Relaxed structures from a DFT study of these cases:
- an inhibitor layer of 1,3-diisopropylimidazol-2-ylidene (bound by IiPr → C9H15N2* + ½ H2) on bare Mo(110)
- a full inhibitor layer of 1,3-diisopropylimidazol-2-ylidene (bound by IiPr → C9H15N2* + ½ H2) on bare Mo(110)

They can include metastable forms and reference structures, such as a clean host or a free molecule. Learned potentials proposed many of the starting structures, and made any amorphous part.

A slab (C18H30Mo88N4), relaxed in r2SCAN+rVV10 with the first 44 atoms held:
140
Lattice="12.9631 0 0 -6.1003 11.8623 0 0 0 27.5" pbc="T T F"
Mo 6.482 0 6
Mo 9.15 0.539 6
Mo 11.819 1.078 6
Mo 1.525 1.618 6
Mo 4.194 2.157 6
Mo 6.863 2.696 6
Mo 9.532 3.235 6
Mo -0.762 3.774 6
Mo 1.906 4.314 6
Mo 4.575 4.853 6
Mo 7.244 5.392 6
Mo -3.05 5.931 6
Mo -0.381 6.47 6
Mo 2.288 7.01 6
Mo 4.957 7.549 6
Mo 7.625 8.088 6
Mo -2.669 8.627 6
Mo 0 9.166 6
Mo 2.669 9.706 6
Mo 5.338 10.245 6
Mo -4.957 10.784 6
Mo -2.288 11.323 6
Mo 0 0 8.223
Mo 2.669 0.539 8.223
Mo 5.338 1.078 8.223
Mo 8.007 1.618 8.223
Mo 10.676 2.157 8.223
Mo 0.381 2.696 8.223
Mo 3.05 3.235 8.223
Mo 5.719 3.774 8.223
Mo 8.388 4.314 8.223
Mo -1.906 4.853 8.223
Mo 0.763 5.392 8.223
Mo 3.431 5.931 8.223
Mo 6.1 6.47 8.223
Mo 8.769 7.01 8.223
Mo -1.525 7.549 8.223
Mo 1.144 8.088 8.223
Mo 3.813 8.627 8.223
Mo 6.482 9.166 8.223
Mo -3.813 9.706 8.223
Mo -1.144 10.245 8.223
Mo 1.525 10.784 8.223
Mo 4.194 11.323 8.223
Mo 6.471 0.028 10.411
Mo 1.509 1.621 10.442
Mo 9.532 3.248 10.443
Mo 1.925 4.315 10.423
Mo 2.29 6.986 10.437
Mo -2.668 8.617 10.434
Mo 2.683 9.707 10.442
Mo 9.146 0.531 10.479
Mo 11.798 1.067 10.451
Mo 4.179 2.152 10.472
Mo 6.863 2.703 10.459
Mo -0.757 3.779 10.476
Mo 4.589 4.852 10.451
Mo 7.238 5.392 10.457
Mo -3.043 5.938 10.49
Mo -0.373 6.484 10.491
Mo 4.953 7.543 10.453
Mo 7.633 8.089 10.476
Mo -0.014 9.196 10.455
Mo 5.348 10.242 10.466
Mo -4.948 10.771 10.456
Mo -2.293 11.309 10.471
Mo 1.127 8.189 12.545
Mo -1.124 10.287 12.547
Mo 5.341 1.117 12.578
Mo 7.956 1.65 12.564
Mo 0.416 2.718 12.567
Mo 3.054 3.216 12.567
Mo 5.685 3.829 12.606
Mo 8.391 4.297 12.605
Mo -1.949 4.778 12.6
Mo 6.075 6.45 12.613
Mo 8.775 6.986 12.591
Mo 3.817 8.614 12.614
Mo -6.043 11.848 12.601
Mo 2.678 0.547 12.732
Mo 10.724 2.109 12.658
Mo 0.765 5.315 12.707
Mo 3.368 5.981 12.673
Mo -1.47 7.48 12.73
Mo 6.384 9.086 12.669
Mo -3.797 9.68 12.674
Mo 1.528 10.846 12.718
Mo 4.147 11.357 12.681
C 0.095 7.153 14.293
C 7.299 10.164 14.264
C 10.693 0.612 14.631
C 2.133 5.996 14.631
C 2.437 7.468 14.558
N 1.127 8.124 14.629
C 1.308 0.39 14.723
H 10.803 1.74 14.693
N 0.666 5.86 14.738
N -4.291 9.96 14.742
C -3.691 11.292 14.732
N 6.938 11.51 14.673
H -1.025 9.894 14.9
C 1.721 10.502 14.936
H 8.081 7.295 15.047
H 2.786 10.379 15.15
H 9.754 0.467 15.176
H 0.1 3.233 15.201
H 1.311 1.289 15.325
H 2.675 5.382 15.343
H 3.15 7.878 15.274
H -2.831 11.432 15.373
C 11.827 0.024 15.489
C 0.977 9.313 15.525
H 1.404 11.41 15.463
H 4.932 9.887 15.611
H -2.981 8.717 15.737
H -1.009 5.319 15.772
C -0.474 9.616 15.812
C -3.995 9.08 15.923
C 0.07 5.247 15.954
C 8.042 7.885 15.971
C 0.452 3.786 16.081
H 7.001 8.18 16.115
H 12.21 0.779 16.186
H 1.533 3.651 16.17
H -0.994 8.761 16.243
C 5.245 10.685 16.288
H 1.434 9.001 16.481
H -0.522 10.461 16.501
H 8.348 7.231 16.79
H 6.025 10.29 16.937
H 4.396 10.982 16.906
H -0.022 3.36 16.968
H 0.114 7.08 17.112
C 0.44 6.044 17.198
C -4.026 9.854 17.237
H -3.248 10.615 17.291
H 1.52 6.032 17.363
H -4.99 10.343 17.388
H -0.038 5.608 18.076
H -3.87 9.159 18.064
